Relaxed point defects in Hf4TiN4 (I4/m)

Each is one defect in a periodic cell, named by the atoms that it adds and removes. Nearby atoms may have rearranged, and its site needn't be the most stable one. Unless it was free, the lattice is the bulk crystal's, which may come from another functional.

Cu in place of one Hf atom (CuHf31N32Ti8, net moment 0.4 μB), relaxed in r2SCAN:
72
Lattice="7.0269 -7.0269 0 0 7.0269 -9.0736 14.0539 14.0539 -18.1472" pbc="T T T"
Hf 18.926 13.305 -24.953
N 15.447 16.877 -24.958
Hf 19.706 11.28 -22.674
Hf 16.811 12.679 -22.679
Ti 14.048 14.061 -22.684
N 16.137 14.742 -22.672
N 13.365 16.145 -22.673
Hf 20.348 9.162 -20.36
N 15.447 9.85 -20.41
Ti 17.559 10.53 -20.41
Hf 14.792 11.915 -20.412
N 16.869 12.641 -20.406
Hf 11.899 13.305 -20.415
N 11.229 15.467 -20.41
Ti 14.03 7.073 -18.147
N 16.105 7.711 -18.147
Hf 18.263 8.394 -18.147
N 13.348 9.13 -18.147
Hf 15.412 9.796 -18.147
Hf 12.664 11.281 -18.147
N 14.724 11.97 -18.147
Hf 9.762 12.692 -18.147
N 11.945 13.377 -18.147
N 16.866 5.603 -15.886
Hf 11.904 6.269 -15.88
Hf 16.182 7.774 -15.876
N 11.205 8.443 -15.89
Hf 13.285 9.163 -15.876
Ti 10.523 10.539 -15.869
N 12.626 11.229 -15.876
Hf 7.783 11.868 -15.91
N 8.431 9.843 -15.831
Hf 12.679 4.253 -13.621
N 14.737 4.927 -13.619
Hf 9.784 5.652 -13.616
N 11.953 6.336 -13.614
Ti 7.021 7.034 -13.611
N 9.11 7.715 -13.623
Hf 11.275 8.398 -13.608
N 6.338 9.118 -13.622
Hf 8.401 9.791 -13.585
N 8.431 2.816 -11.39
Ti 10.523 3.512 -11.352
Hf 13.285 2.136 -11.345
N 12.626 4.203 -11.345
Hf 7.783 4.841 -11.311
N 9.839 5.603 -11.335
Hf 4.877 6.269 -11.341
Hf 9.155 7.774 -11.345
N 4.178 8.443 -11.331
Ti 7.022 0.026 -9.074
N 9.106 0.644 -9.074
Hf 11.274 1.342 -9.074
N 6.275 2.074 -9.074
Cu 9.175 3.013 -9.074
Hf 5.695 4.226 -9.074
N 7.681 4.992 -9.074
Hf 2.777 5.601 -9.074
N 4.928 6.317 -9.074
Hf 9.143 0.771 -6.855
Hf 6.294 2.135 -6.861
N 9.842 -1.412 -6.815
N 4.202 1.413 -6.811
Ti 3.506 3.503 -6.81
N 5.621 4.191 -6.818
Hf 0.739 4.888 -6.809
Hf 1.374 2.764 -4.562
N 7.71 -2.1 -4.528
N 4.926 -0.691 -4.534
Hf 4.248 1.371 -4.539
N 5.621 -2.836 -2.256
Hf 2.116 0.771 -2.219

Cu in place of one Ti atom (CuHf32N32Ti7, net moment 1.8 μB), relaxed in r2SCAN:
72
Lattice="7.0269 -7.0269 0 0 7.0269 -9.0736 14.0539 14.0539 -18.1472" pbc="T T T"
Hf 18.935 13.308 -24.984
N 15.479 16.875 -24.955
Hf 19.707 11.291 -22.701
Hf 16.828 12.679 -22.683
N 16.156 14.745 -22.671
N 13.369 16.154 -22.671
Ti 14.057 14.056 -22.607
Hf 20.33 9.194 -20.393
N 15.477 9.849 -20.428
Ti 17.571 10.542 -20.424
Hf 14.812 11.891 -20.393
N 16.877 12.648 -20.406
Hf 11.892 13.301 -20.393
N 11.238 15.464 -20.406
Hf 18.31 8.403 -18.154
Hf 12.683 11.281 -18.154
N 14.77 11.903 -18.183
N 11.904 13.343 -18.183
N 16.158 7.7 -18.149
N 13.386 9.129 -18.148
Hf 15.439 9.754 -18.147
Hf 9.755 12.674 -18.147
N 16.877 5.608 -15.881
Hf 11.926 6.293 -15.866
Hf 16.189 7.765 -15.866
N 11.238 8.45 -15.881
Hf 13.321 9.161 -15.866
N 8.443 9.85 -15.9
Ti 10.544 10.542 -15.875
N 12.645 11.235 -15.9
Hf 7.767 11.924 -15.866
Hf 12.681 4.258 -13.61
N 14.746 4.93 -13.597
Hf 9.796 5.652 -13.628
N 11.959 6.34 -13.597
N 9.123 7.715 -13.63
Hf 11.287 8.405 -13.609
N 6.345 9.122 -13.63
Hf 8.407 9.794 -13.628
Hf 13.323 2.129 -11.36
Ti 10.544 3.515 -11.351
Hf 7.765 4.902 -11.36
N 9.85 5.61 -11.355
Hf 4.904 6.294 -11.36
Hf 9.157 7.763 -11.36
N 4.21 8.448 -11.355
N 8.438 2.821 -11.332
N 12.65 4.21 -11.332
N 9.183 0.714 -9.11
Hf 11.332 1.384 -9.074
N 6.318 2.155 -9.11
Hf 8.405 2.777 -9.081
Hf 5.648 4.304 -9.074
N 7.701 4.929 -9.075
Hf 2.778 5.655 -9.081
N 4.93 6.358 -9.075
Ti 7.03 7.029 -9.078
Cu 7.03 0.002 -8.562
N 9.851 -1.411 -6.827
Hf 9.18 0.75 -6.837
N 4.21 1.414 -6.827
Hf 6.282 2.151 -6.837
Ti 3.517 3.516 -6.802
N 5.609 4.21 -6.807
Hf 0.751 4.879 -6.837
N 7.716 -2.091 -4.556
N 4.938 -0.684 -4.556
Ti 7.03 0.002 -4.587
Hf 4.265 1.379 -4.554
Hf 1.38 2.773 -4.536
N 5.611 -2.818 -2.281
Hf 2.169 0.756 -2.246

Cu in place of one N atom (CuHf32N31Ti8, net moment 0.2 μB), relaxed in r2SCAN:
72
Lattice="7.0269 -7.0269 0 0 7.0269 -9.0736 14.0539 14.0539 -18.1472" pbc="T T T"
N 15.482 16.885 -24.95
Hf 18.95 13.317 -24.934
Hf 19.705 11.276 -22.699
Hf 16.838 12.677 -22.672
N 16.161 14.732 -22.682
N 13.366 16.138 -22.686
Hf 20.336 9.169 -20.417
N 15.482 9.858 -20.418
Ti 17.553 10.523 -20.435
Hf 14.802 11.916 -20.411
N 16.9 12.63 -20.42
Hf 11.923 13.317 -20.434
N 11.215 15.46 -20.432
Ti 13.987 7.271 -18.147
N 16.172 7.753 -18.147
Hf 18.299 8.41 -18.147
N 13.343 9.207 -18.147
Hf 15.444 9.827 -18.147
Hf 12.697 11.297 -18.147
N 14.742 11.977 -18.147
Hf 9.94 12.705 -18.147
N 12.006 13.402 -18.147
N 16.903 5.61 -15.856
Hf 11.956 6.273 -15.903
Hf 16.165 7.75 -15.892
N 11.226 8.445 -15.873
Hf 13.306 9.173 -15.87
N 8.455 9.825 -15.857
Ti 10.539 10.544 -15.9
N 12.643 11.24 -15.88
Hf 7.807 11.871 -15.748
Hf 12.678 4.249 -13.595
N 14.746 4.915 -13.56
Hf 9.811 5.65 -13.622
N 11.962 6.335 -13.617
Ti 7.032 7.021 -13.604
Ti 14.059 7.021 -13.617
N 9.134 7.705 -13.613
Hf 11.286 8.395 -13.62
N 6.339 9.111 -13.608
Hf 8.404 9.771 -13.593
Hf 7.807 4.844 -11.473
Hf 13.306 2.146 -11.351
N 8.455 2.799 -11.364
N 9.876 5.61 -11.365
Ti 10.539 3.517 -11.321
N 12.643 4.213 -11.341
Hf 4.929 6.273 -11.318
Hf 9.138 7.75 -11.329
N 4.199 8.445 -11.348
Ti 7.028 0.002 -9.074
N 9.133 0.664 -9.074
Hf 11.274 1.39 -9.074
N 6.32 2.054 -9.074
Hf 8.398 2.68 -9.074
Hf 5.459 4.159 -9.074
Cu 7.628 5.098 -9.074
Hf 2.749 5.656 -9.074
N 4.881 6.344 -9.074
N 9.873 -1.424 -6.801
Hf 9.172 0.734 -6.8
N 4.188 1.406 -6.789
Hf 6.282 2.142 -6.804
Ti 3.499 3.496 -6.786
N 5.576 4.182 -6.774
Hf 0.748 4.889 -6.81
N 7.719 -2.112 -4.587
Hf 1.377 2.744 -4.555
N 4.935 -0.692 -4.53
Hf 4.259 1.368 -4.528
N 5.576 -2.845 -2.3
Hf 2.145 0.734 -2.273
